Relaxed structures: R-3m CdCl2(0001) on P-3m1 Ge2Sb2Te5(0001)

4 cells of CdCl2(0001) on 3 of Ge2Sb2Te5(0001), with [11-20] along [1-100]; the film is strained by −4.3% and −4.3% in the plane and +4.6% along its normal. The learned potential PET-MAD placed the film on the substrate, for up to three pairs of terminations. DFT then relaxed up to 6 Å on each side of the interface, with the rest of the substrate held and the rest of the film rigid, and the same atoms of each slab alone.

The interface (16 Cd, 32 Cl, 12 Ge, 12 Sb and 30 Te atoms), relaxed in r2SCAN+rVV10:
102
Lattice="0 7.3495 0 -6.3649 -3.6748 0 0 0 71.68" pbc="T T F"
Te -4.24 -2.448 7.748
Te -6.362 1.227 7.748
Te -2.118 1.227 7.748
Sb -6.359 -3.671 9.454
Sb -4.238 0.004 9.454
Sb -2.116 3.679 9.454
Te -6.363 -1.223 11.469
Te -2.12 -1.223 11.469
Te -4.241 2.452 11.469
Ge -4.243 -2.45 13.129
Ge -2.122 1.225 13.129
Ge 0 4.9 13.129
Te -4.243 0 14.848
Te 0 0 14.848
Te -2.122 3.675 14.848
Ge -2.122 -1.225 16.567
Ge -4.243 2.45 16.567
Ge 0 2.45 16.567
Te -4.243 -2.45 18.226
Te -2.122 1.225 18.226
Te 0 4.9 18.226
Sb -4.243 0 20.255
Sb 0 0 20.255
Sb -2.122 3.675 20.255
Te -2.122 -1.225 21.958
Te -4.243 2.45 21.958
Te 0 2.45 21.958
Te -4.243 -2.45 25.068
Te -2.122 1.225 25.068
Te 0 4.9 25.068
Sb -4.243 0 26.771
Sb 0 0 26.771
Sb -2.122 3.675 26.771
Te -2.122 -1.225 28.8
Te -4.243 2.45 28.8
Te 0 2.45 28.8
Ge -4.243 -2.45 30.459
Ge -2.122 1.225 30.459
Ge 0 4.9 30.459
Te -4.243 0 32.178
Te 0 0 32.178
Te -2.122 3.675 32.178
Ge -2.122 -1.225 33.897
Ge -4.243 2.45 33.897
Ge 0 2.45 33.897
Te -2.115 1.231 35.561
Te -4.245 4.89 35.56
Te -0.009 4.905 35.562
Sb -4.247 -0.001 37.563
Sb -0.006 0 37.574
Sb -2.125 3.676 37.575
Te -6.349 -1.21 39.267
Te -2.146 -1.211 39.272
Te -4.249 2.423 39.262
Cl -4.175 -0.143 42.685
Cl -1.015 1.681 42.717
Cl -4.164 3.565 42.725
Cl -0.967 5.346 42.711
Cd -5.244 -1.968 44.227
Cd -2.055 -0.161 44.216
Cd -5.219 1.698 44.221
Cd -2.047 3.53 44.248
Cl -6.295 3.529 45.741
Cl -6.286 -0.14 45.754
Cl -3.113 1.684 45.75
Cl -3.114 5.375 45.752
Cl -5.232 -1.978 48.758
Cl -2.049 -0.14 48.758
Cl -5.232 1.697 48.758
Cl -2.049 3.534 48.758
Cd -6.294 -0.141 50.284
Cd -3.111 1.696 50.284
Cd -6.294 3.533 50.284
Cd -3.111 5.371 50.284
Cl -4.173 -0.141 51.809
Cl -0.99 1.696 51.809
Cl -4.173 3.534 51.809
Cl -0.99 5.371 51.809
Cl -6.293 -0.14 54.816
Cl -3.11 1.697 54.816
Cl -6.293 3.534 54.816
Cl -3.11 5.372 54.816
Cd -4.172 -0.141 56.342
Cd -0.99 1.696 56.342
Cd -4.172 3.533 56.342
Cd -0.99 5.371 56.342
Cl -5.234 -1.979 57.867
Cl -2.051 -0.141 57.867
Cl -5.234 1.696 57.867
Cl -2.051 3.534 57.867
Cl -4.176 -0.147 60.908
Cl -0.994 1.691 60.908
Cl -4.176 3.528 60.908
Cl -0.994 5.365 60.908
Cd -5.236 -1.983 62.428
Cd -2.054 -0.146 62.428
Cd -5.236 1.692 62.428
Cd -2.054 3.529 62.428
Cl -6.298 -0.148 63.956
Cl -3.116 1.689 63.956
Cl -6.298 3.527 63.956
Cl -3.116 5.364 63.956

The strained slab of R-3m CdCl2(0001) alone (16 Cd and 32 Cl atoms), relaxed in r2SCAN+rVV10:
48
Lattice="0 7.3495 0 -6.3649 -3.6748 0 0 0 34.56" pbc="T T F"
Cl -4.173 -0.139 6.642
Cl -0.989 1.698 6.643
Cl -4.172 3.536 6.643
Cl -0.988 5.373 6.643
Cd -5.233 -1.976 8.172
Cd -2.051 -0.14 8.172
Cd -5.233 1.698 8.172
Cd -2.051 3.535 8.171
Cl -6.294 -0.14 9.692
Cl -3.11 1.697 9.693
Cl -6.294 3.534 9.693
Cl -3.111 5.37 9.692
Cl -5.23 -1.976 12.72
Cl -2.047 -0.139 12.72
Cl -5.23 1.699 12.72
Cl -2.047 3.536 12.72
Cd -6.292 -0.14 14.246
Cd -3.109 1.697 14.246
Cd -6.292 3.535 14.246
Cd -3.109 5.372 14.246
Cl -4.171 -0.14 15.771
Cl -0.988 1.698 15.771
Cl -4.171 3.535 15.771
Cl -0.988 5.372 15.771
Cl -6.291 -0.139 18.778
Cl -3.108 1.699 18.778
Cl -6.291 3.536 18.778
Cl -3.108 5.373 18.778
Cd -4.17 -0.14 20.304
Cd -0.988 1.698 20.304
Cd -4.17 3.535 20.304
Cd -0.988 5.372 20.304
Cl -5.232 -1.977 21.829
Cl -2.049 -0.14 21.829
Cl -5.232 1.698 21.829
Cl -2.049 3.535 21.829
Cl -4.175 -0.145 24.87
Cl -0.992 1.692 24.87
Cl -4.175 3.53 24.87
Cl -0.992 5.367 24.87
Cd -5.234 -1.981 26.39
Cd -2.052 -0.144 26.39
Cd -5.234 1.693 26.39
Cd -2.052 3.531 26.39
Cl -6.296 -0.146 27.918
Cl -3.114 1.691 27.918
Cl -6.296 3.528 27.918
Cl -3.114 5.366 27.918
